Relaxed structures: Ru2Si on In2AsP(110)

The contact is strained to fit the semiconductor's face, in one or more orientations, and the learned potential PET-MAD chose the terminations. DFT then relaxed each cell, with the semiconductor's middle held.

A periodic cell with two interfaces (As18In40P21Ru56Si28), relaxed in r2SCAN:
163
Lattice="4.2479 6.001 0 -8.4958 6.001 0 4.2806 0.1643 42.3599" pbc="T T T"
In -4.248 6.048 1.062
In 0 6.048 1.062
In 4.248 6.048 1.062
P -6.372 7.501 1.062
P -2.124 7.501 1.062
P 2.124 7.501 1.062
In -2.124 2.953 3.186
In 2.124 2.953 3.186
As -4.248 4.501 3.186
As 0 4.501 3.186
In -2.124 8.954 3.186
As -4.248 10.502 3.186
In -4.248 6.048 5.309
In 0 6.048 5.309
In 4.248 6.048 5.309
P -6.372 7.501 5.309
P -2.124 7.501 5.309
P 2.124 7.501 5.309
In -2.092 3.005 7.39
In 2.155 2.974 7.425
As -4.28 4.445 7.406
As 0.037 4.543 7.436
In -2.176 8.921 7.453
As -4.24 10.554 7.477
In 0.114 6.203 9.491
P -2.213 7.343 9.511
P -6.29 7.471 9.522
In -4.321 5.825 9.629
In 4.237 6.146 9.599
P 2.171 7.696 9.557
As 0.181 4.56 11.501
In 2.305 2.989 11.567
In -2.289 8.767 11.605
In -1.969 3.003 11.861
As -4.398 4.368 11.853
As 4.286 4.793 11.856
In 3.42 7.06 13.607
In -2.02 11.237 13.647
In 0.959 5.273 13.868
P 2.244 2.329 14.128
P -2.852 8.175 14.18
P -1.878 5.094 14.403
Ru 1.162 0.854 15.621
Ru -4.612 7.864 15.639
Ru 1.99 6.63 15.945
Ru -2.124 6.863 15.877
Ru -2.353 9.694 15.887
Ru 1.948 3.669 15.992
Ru -3.085 4.155 16.078
Ru -0.391 4.839 16.13
Si 4 4.9 16.098
Si -5.018 5.567 16.145
Si -0.024 8.019 16.062
Si -0.707 2.466 16.225
Si 2.39 1.772 17.898
Ru 4.021 3.553 18.007
Si 1.728 5.221 18.009
Ru -3.795 6.215 18.035
Ru 3.821 6.451 18.034
Si -2.477 8.257 18.037
Si -1.833 4.786 18.09
Ru -0.208 6.709 18.055
Ru 1.967 8.374 18.115
Ru -0.456 9.481 18.09
Ru -2.27 11.427 18.051
Ru 0.401 3.118 18.191
Si 4.165 5.105 20.025
Si -5.122 5.516 20.046
Ru 1.236 1.232 20.061
Si -0.897 2.462 20.135
Ru 2.088 3.853 20.128
Ru -3.042 4.257 20.089
Ru -0.369 4.897 20.131
Ru 1.811 6.54 20.073
Ru -2.161 6.855 20.11
Ru -4.616 7.898 20.132
Si -0.069 8.127 20.067
Ru -2.458 9.595 20.074
Si 2.472 1.868 22.089
Ru 0.381 3.062 22.123
Ru 4.098 3.777 22.113
Si -1.749 4.828 22.112
Si 1.677 5.2 22.148
Ru -3.859 6.032 22.096
Ru 3.792 6.457 22.126
Ru -0.162 6.783 22.099
Si -2.573 8.184 22.084
Ru 1.959 8.423 22.12
Ru -0.473 9.475 22.101
Ru -2.252 11.445 22.111
Ru -2.17 6.851 24.043
Ru -4.624 7.899 24.047
Ru 1.228 1.262 24.136
Ru 2.095 3.86 24.132
Ru -0.381 4.903 24.088
Si -0.079 8.139 24.13
Si 3.308 8.46 24.116
Ru -2.429 9.578 24.113
Ru -3.011 4.241 24.166
Si 4.194 5.077 24.208
Si -5.08 5.516 24.154
Ru 1.788 6.562 24.22
Ru 0.376 3.121 26.005
Ru 6.243 5.466 26.093
Ru -0.347 6.717 26.123
Ru -0.425 9.532 26.097
Ru 4.077 3.465 26.194
Si -1.889 4.736 26.239
Ru -3.736 6.291 26.208
Ru 3.809 6.406 26.175
Si -2.4 8.294 26.199
Si 2.37 1.808 26.321
Si 1.644 5.259 26.309
Ru 1.959 8.34 26.303
Si 4.079 4.822 28.046
Si 3.727 8.381 28.019
Si -0.864 11.647 27.997
Ru -0.351 4.8 28.107
Si 0.112 8.065 28.061
Ru 2 3.527 28.202
Ru -2.305 9.721 28.27
Ru 1.01 10.271 28.334
Ru -1.985 6.945 28.383
Ru 2.32 6.457 28.506
Ru 5.526 6.795 28.574
Ru 3.973 1.837 28.876
P -1.732 5.192 29.874
P -2.603 8.357 30.074
P 2.156 2.284 30.186
In 1.751 8.38 30.278
In 1.004 5.112 30.403
In -4.309 5.735 30.55
In 4.102 6.005 30.629
In -2.16 9.02 32.634
In 2.16 2.949 32.803
As 4.23 4.628 32.823
In 2.216 9.21 32.839
As 0.168 4.661 32.864
As -0.06 10.634 32.882
In 4.256 6.207 34.939
In 0.087 6.254 34.941
P -2.087 7.666 34.865
P 2.185 7.72 34.932
P 2.156 1.609 34.968
In -4.211 6.226 34.96
In 2.157 3.117 37.051
As 0.033 4.665 37.051
As 4.281 4.665 37.051
In -2.091 9.118 37.051
In 2.157 9.118 37.051
As 0.033 10.666 37.051
P 2.157 1.665 39.174
In -4.215 6.212 39.174
In 0.033 6.212 39.174
In 4.281 6.212 39.174
P -2.091 7.666 39.174
P 2.157 7.666 39.174
In 2.157 3.117 41.298
As 0.033 4.665 41.298
As 4.281 4.665 41.298
In -2.091 9.118 41.298
In 2.157 9.118 41.298
As 0.033 10.666 41.298
